Relaxed structures from a DFT study of these cases:
- an O vacancy with added F near the interface of amorphous SiO2 on amorphous InGaZnO4 (model 2)
- an O vacancy near the interface of amorphous SiO2 on amorphous InGaZnO4 (model 2)

They can include metastable forms and reference structures, such as a clean host or a free molecule. Learned potentials proposed many of the starting structures, and made any amorphous part.

A periodic cell (FGa20In20O149Si35Zn20, net moment 1 μB), relaxed in HSE06:
245
Lattice="11 0 0 0 11 0 0 0 26.7144" pbc="T T T"
O 4.765 3.073 0.039
O 6.967 1.396 0.14
In 8.328 5.744 0.088
O 3.387 9.047 0.128
In 10.95 8.954 0.075
Zn 9.015 1.136 0.211
O 7.224 3.913 0.531
Zn 10.618 3.559 0.687
O 6.694 6.916 0.734
Zn 5.845 0.172 1.009
O 6.687 9.451 1.019
O 9.728 10.511 0.959
Ga 2.469 10.543 1.095
Zn 2.612 7.555 1.237
O 9.696 7.782 1.318
O 4.167 0.018 1.799
O 9.45 2.367 1.786
Zn 2.252 2.599 1.774
O 3.959 6.311 1.766
O 1.377 9.182 1.801
O 0.91 4.109 2.081
O 9.018 5.306 2.089
O 1.575 0.863 2.172
In 8.472 9.222 2.252
Zn 10.514 0.737 2.449
Zn 10.69 6.512 2.353
In 7.864 3.428 2.611
In 5.732 6.689 2.614
O 1.472 6.85 2.945
O 3.449 3.364 3.006
In 2.846 5.298 3.243
O 6.553 2.015 3.376
O 7.46 7.646 3.475
Ga 4.511 10.281 3.481
O 8.895 10.806 3.526
Ga 1.592 8.603 3.642
O 6.729 5.081 3.661
O 3.48 8.787 3.749
Ga 8.472 5.975 3.836
O 6.304 10.207 3.804
In 0.059 3.633 3.896
Zn 4.76 2.42 4.032
Zn 1.873 0.832 4.282
O 0.123 1.652 4.26
Ga 7.321 0.673 4.424
O 9.114 4.054 4.407
O 10.063 6.685 4.419
O 3.819 0.642 4.517
O 4.428 6.291 4.45
O 0.873 10.015 4.626
O 1.526 4.673 5.121
Zn 6.856 8.698 5.134
Zn 10.048 0.099 5.155
Ga 5.713 5.161 5.35
Ga 3.683 7.74 5.48
O 8.582 1.34 5.642
O 4.537 3.68 5.6
O 1.754 7.795 5.555
O 5.002 9.022 5.995
In 0.227 6.361 6.134
O 8.291 9.566 6.121
Ga 2.752 3.643 6.168
O 6.624 6.728 6.158
O 6.137 0.974 6.268
O 2.329 1.836 6.3
In 8.986 3.238 6.411
O 7.019 4.226 6.428
In 4.28 0.078 6.53
Ga 1.066 9.497 6.476
O 10.973 10.989 6.932
O 9.528 5.313 7.106
O 3.925 6.701 7.053
Zn 7.829 0.377 7.292
Zn 6.137 2.69 7.294
Ga 7.717 5.791 7.344
O 2.67 9.893 7.278
Ga 0.863 1.505 7.426
O 10.84 3.024 7.391
Zn 5.53 7.745 7.51
O 10.848 8.335 7.457
Ga 9.026 8.833 7.598
O 2.798 4.133 7.926
O 8.038 2.265 8.142
O 1.033 6.103 8.183
Ga 2.94 5.97 8.39
O 8.194 7.391 8.369
O 4.387 0.615 8.605
Zn 10.921 4.529 8.617
O 8.354 10.117 8.8
Zn 3.308 2.517 8.905
O 5.39 3.065 9.028
O 1.622 1.476 9.104
O 7.175 5.248 9.087
O 5.406 8.736 9.079
Ga 0.638 7.819 9.239
In 3.529 9.698 9.18
O 2.546 7.735 9.557
Ga 8.599 2.688 9.82
O 4.161 5.767 9.822
Ga 8.692 6.177 9.837
Ga 5.637 4.65 9.937
Zn 9.818 10.563 10.031
O 9.486 4.38 10.143
O 0.491 9.572 10.055
O 9.948 1.498 10.214
O 10.298 7.083 10.243
In 7.02 8.952 10.313
In 5.271 1.334 10.416
Ga 0.677 1.984 10.57
O 3.702 2.631 10.88
O 1.045 3.78 10.922
O 7.349 2.141 11.1
O 3.474 10.554 11.064
Ga 3.692 7.067 11.154
O 7.862 7.128 11.2
O 6.091 10.632 11.305
O 8.713 9.722 11.53
Ga 2.741 3.883 11.714
O 5.918 4.747 11.765
In 1.559 10.101 11.755
Zn 10.575 4.645 11.944
O 5.289 7.853 11.894
O 0.929 1.089 12.142
O 3.005 5.659 12.263
In 9.649 7.939 12.26
O 2.695 8.249 12.283
In 7.639 0.391 12.43
Zn 6.91 3.37 12.669
O 10.771 6.296 12.835
In 6.688 6.412 12.789
In 4.385 9.632 12.753
Zn 1.46 7.023 13.18
O 0.302 9.052 13.305
O 6.24 1.795 13.499
O 2.627 3.413 13.49
O 8.095 4.668 13.549
O 10.349 3.373 13.615
O 2.438 10.473 13.805
O 8.93 0.592 13.913
In 1.008 2.079 13.945
O 8.179 7.55 13.857
O 5.584 10.447 14.184
In 3.504 5.085 14.283
O 5.311 6.221 14.438
Si 1.137 9.838 14.489
Si 9.182 4.007 14.577
Si 5.65 0.952 14.758
O 0.171 0.048 15.017
O 2.196 6.498 15.064
O 4.215 1.555 15.214
Si 9.534 10.906 15.2
Si 8.199 8.043 15.398
O 9.067 9.39 15.432
O 8.328 2.96 15.475
O 4.046 8.233 15.616
O 9.895 4.935 15.712
Si 5.328 7.25 15.727
O 1.725 2.425 15.79
O 6.632 8.155 15.82
O 1.451 8.894 15.753
Si 2.542 7.754 16.04
O 6.618 1.08 16.063
Si 3.259 2.424 16.153
O 3.941 4.009 16.168
O 9.197 0.718 16.545
Si 7.993 1.789 16.533
O 8.832 7.098 16.526
O 5.12 6.251 16.98
Si 9.481 5.729 17.054
Si 4.723 4.762 17.441
O 2.567 7.463 17.609
O 3.378 1.996 17.695
O 6.028 3.95 17.822
O 7.949 2.344 18.048
O 8.43 4.942 17.997
O 10.742 6.072 18.007
O 1.031 0.763 18.35
Si 7.461 3.786 18.558
O 3.748 4.816 18.698
Si 2.249 1.763 18.812
O 10.354 9.632 18.889
Si 2.602 7.879 19.166
O 1.573 3.135 19.311
F 7.877 8.987 19.404
O 2.951 9.434 19.382
Si 0.084 10.991 19.408
Si 10.93 6.441 19.579
O 1.189 7.424 19.776
O 9.923 0.947 20.037
O 3.089 1.03 19.99
O 3.72 7.069 19.982
Si 9.347 8.892 19.954
O 9.673 7.319 20.113
O 7.343 3.838 20.165
Si 3.864 5.483 20.177
O 0.15 5.067 20.413
Si 2.667 10.563 20.514
Si 1.337 3.988 20.663
O 1.056 10.592 20.672
O 5.304 5.303 20.813
O 2.691 4.8 21.042
O 9.464 9.751 21.33
Si 6.519 4.456 21.423
Si 9.385 0.39 21.467
O 7.835 0.701 21.795
O 1.024 2.93 21.829
O 3.443 10.285 21.874
O 5.831 3.277 22.299
O 7.434 5.44 22.283
O 10.267 1.085 22.619
O 5.913 10.132 22.807
Si 0.295 2.232 23.081
Si 4.403 10.646 23.103
Si 7.178 0.102 23.167
O 8.252 7.795 23.316
O 4.549 1.237 23.392
O 9.734 5.765 23.504
Si 8.166 6.177 23.527
Si 5.209 2.694 23.654
O 10.557 3.389 23.908
O 8.312 10.317 24.014
O 1.345 1.519 24.093
O 3.94 3.511 24.287
O 1.142 5.506 24.393
Si 8.828 8.827 24.432
O 3.768 9.908 24.378
Si 10.638 4.894 24.48
O 6.39 2.828 24.776
O 3.148 7.318 24.808
O 10.37 8.835 24.829
O 7.519 5.77 24.922
Si 3.9 8.649 25.376
Si 2.088 6.262 25.464
O 5.49 8.365 25.511
Si 1.182 1.394 25.701
Si 3.503 3.569 25.837
O 8.075 8.42 25.83
O 10.135 4.885 26.042
O 10.76 1.92 26.236
O 2.941 5.033 26.164
O 1.529 10.922 26.238
O 2.329 2.489 26.325
Si 6.357 2.856 26.396
O 1.254 7.062 26.59
Si 6.667 8.29 26.584

A periodic cell (FGa20In20O149Si35Zn20, charge -1), relaxed in HSE06:
245
Lattice="11 0 0 0 11 0 0 0 26.7144" pbc="T T T"
In 10.928 9.037 0.011
O 4.846 3.052 0.128
In 8.369 5.821 0.109
O 3.336 9.032 0.082
Zn 9.062 1.21 0.228
O 7.062 1.474 0.282
O 7.271 4.003 0.626
Zn 10.684 3.625 0.677
O 6.71 6.971 0.747
Zn 5.859 0.242 0.998
O 9.73 10.565 0.979
O 6.63 9.484 1.051
Ga 2.473 10.521 1.065
Zn 2.591 7.527 1.18
O 9.69 7.824 1.249
Zn 2.348 2.578 1.714
O 3.95 6.301 1.749
O 4.173 0.01 1.77
O 1.363 9.17 1.776
O 9.551 2.447 1.861
O 1.011 4.113 2.06
O 9.086 5.371 2.118
O 1.607 0.859 2.161
In 8.453 9.258 2.216
Zn 10.693 6.596 2.332
Zn 10.554 0.745 2.443
In 7.9 3.461 2.629
In 5.73 6.689 2.595
O 3.454 3.336 3.046
O 1.468 6.855 2.95
In 2.83 5.275 3.201
O 6.591 2.053 3.417
O 7.46 7.677 3.463
Ga 4.526 10.289 3.452
O 8.907 10.81 3.533
Ga 1.611 8.612 3.616
O 6.759 5.112 3.666
O 3.498 8.792 3.735
In 0.059 3.611 3.814
Ga 8.492 6.026 3.841
O 6.312 10.232 3.815
Zn 4.793 2.427 4.051
Zn 1.907 0.833 4.239
O 0.162 1.652 4.276
Ga 7.35 0.683 4.42
O 9.156 4.09 4.422
O 4.432 6.286 4.435
O 3.839 0.643 4.507
O 10.052 6.773 4.451
O 0.901 10.017 4.615
Zn 10.075 0.113 5.145
O 1.519 4.663 5.111
Zn 6.863 8.715 5.12
Ga 5.729 5.174 5.342
Ga 3.696 7.737 5.464
O 8.603 1.347 5.649
O 4.562 3.691 5.622
O 1.773 7.799 5.557
O 5.007 9.023 5.993
In 0.247 6.351 6.11
O 8.28 9.582 6.137
Ga 2.761 3.652 6.154
O 6.635 6.737 6.159
O 6.142 0.983 6.283
O 2.376 1.837 6.329
In 9.012 3.245 6.405
O 7.044 4.236 6.419
In 4.283 0.088 6.525
Ga 1.086 9.494 6.463
O 10.994 10.989 6.922
O 3.938 6.704 7.049
O 9.546 5.316 7.12
Zn 7.833 0.384 7.289
Zn 6.144 2.709 7.28
Ga 7.732 5.797 7.337
O 2.679 9.902 7.286
Ga 0.886 1.502 7.42
O 10.853 3.014 7.41
Zn 5.539 7.757 7.504
O 10.86 8.346 7.461
Ga 9.04 8.839 7.593
O 2.802 4.139 7.919
O 8.047 2.272 8.143
O 1.042 6.11 8.179
Ga 2.948 5.974 8.383
O 8.206 7.397 8.367
O 4.401 0.61 8.617
Zn 10.927 4.538 8.608
O 8.365 10.119 8.807
Zn 3.315 2.517 8.89
O 5.398 3.073 9.021
O 1.634 1.467 9.108
O 7.178 5.258 9.083
O 5.412 8.728 9.088
Ga 0.64 7.823 9.232
In 3.539 9.701 9.185
O 2.55 7.74 9.562
Ga 8.607 2.689 9.819
O 4.161 5.768 9.825
Ga 8.694 6.183 9.835
Ga 5.641 4.657 9.929
Zn 9.823 10.567 10.041
O 9.486 4.383 10.147
O 0.489 9.57 10.065
O 9.952 1.501 10.227
O 10.302 7.085 10.244
In 7.037 8.966 10.302
In 5.289 1.343 10.409
Ga 0.687 1.976 10.569
O 3.711 2.629 10.872
O 1.049 3.771 10.928
O 7.353 2.142 11.102
O 3.473 10.538 11.08
Ga 3.685 7.062 11.16
O 7.857 7.133 11.196
O 6.096 10.635 11.309
O 8.716 9.727 11.54
Ga 2.747 3.875 11.711
O 5.922 4.747 11.759
In 1.557 10.085 11.765
Zn 10.568 4.638 11.938
O 5.275 7.848 11.918
O 0.936 1.078 12.144
O 3.009 5.646 12.27
In 9.646 7.936 12.26
O 2.682 8.234 12.291
In 7.635 0.392 12.445
Zn 6.912 3.373 12.668
O 10.76 6.288 12.832
In 6.679 6.414 12.789
In 4.38 9.627 12.772
Zn 1.458 6.994 13.176
O 0.289 9.044 13.312
O 6.234 1.805 13.512
O 2.635 3.39 13.484
O 8.097 4.672 13.54
O 10.349 3.377 13.618
O 2.432 10.45 13.824
O 8.954 0.625 13.901
In 1.002 2.073 13.942
O 8.162 7.559 13.852
O 5.588 10.457 14.195
In 3.504 5.051 14.298
O 5.309 6.185 14.453
Si 1.127 9.816 14.503
Si 9.181 4.017 14.576
Si 5.647 0.963 14.775
O 0.165 0.027 15.035
O 2.179 6.461 15.047
O 4.207 1.55 15.233
Si 9.524 10.926 15.2
Si 8.178 8.055 15.393
O 9.004 9.426 15.414
O 8.321 2.976 15.475
O 4.027 8.189 15.629
O 9.889 4.953 15.704
Si 5.313 7.211 15.745
O 1.71 2.418 15.786
O 6.612 8.126 15.827
O 1.438 8.855 15.756
Si 2.52 7.704 16.042
O 6.619 1.104 16.077
Si 3.238 2.402 16.181
O 3.916 3.987 16.204
O 9.194 0.745 16.543
O 8.855 7.131 16.507
Si 7.993 1.82 16.553
Si 9.465 5.748 17.046
O 5.106 6.218 17
Si 4.708 4.732 17.481
O 2.533 7.358 17.597
O 3.335 1.944 17.711
O 6.015 3.917 17.84
O 8.378 4.98 17.955
O 10.714 6.068 18.013
O 7.97 2.381 18.064
O 0.973 0.739 18.366
Si 7.454 3.818 18.585
O 3.752 4.771 18.747
Si 2.21 1.71 18.84
O 10.273 9.615 18.895
Si 2.582 7.81 19.15
O 1.565 3.098 19.333
O 2.89 9.379 19.284
F 7.819 8.925 19.424
Si 0.026 10.959 19.427
Si 10.895 6.418 19.593
O 1.173 7.373 19.782
O 3.046 0.942 19.993
O 3.712 7.027 19.977
Si 9.289 8.873 19.983
O 9.889 0.929 20.064
O 9.651 7.305 20.137
O 7.367 3.939 20.18
Si 3.849 5.443 20.233
O 0.099 5.028 20.399
Si 2.621 10.459 20.476
Si 1.296 3.962 20.675
O 1.012 10.506 20.654
O 5.258 5.235 20.915
O 2.628 4.799 21.059
O 9.398 9.744 21.346
Si 9.303 0.386 21.491
Si 6.539 4.45 21.508
O 7.773 0.74 21.771
O 0.953 2.912 21.831
O 3.394 10.051 21.794
O 6.006 3.208 22.349
O 7.411 5.531 22.322
O 10.217 1.062 22.638
O 5.862 10.155 22.783
Si 4.319 10.591 23.004
O 4.309 1.189 23.142
Si 0.223 2.229 23.09
Si 6.968 0.331 23.165
O 8.221 7.917 23.336
O 9.72 5.852 23.529
Si 5.543 2.293 23.642
Si 8.152 6.296 23.552
O 10.466 3.407 23.883
O 1.288 1.545 24.102
O 8.11 10.51 24.064
O 4.223 3.226 24.32
O 3.703 9.859 24.316
O 1.135 5.453 24.358
Si 8.709 9.034 24.421
Si 10.606 4.91 24.458
O 3.158 7.264 24.785
O 10.269 9.076 24.798
O 6.597 2.911 24.877
O 7.532 5.917 24.968
Si 3.867 8.629 25.328
Si 2.128 6.165 25.422
O 5.456 8.377 25.521
Si 1.208 1.398 25.704
Si 3.654 3.448 25.771
O 8.031 8.568 25.845
O 3.019 4.915 26.022
O 10.13 4.903 26.033
O 1.476 10.899 26.234
O 10.816 1.972 26.283
O 2.437 2.395 26.321
Si 6.447 2.922 26.455
O 1.279 6.956 26.557
Si 6.636 8.341 26.587
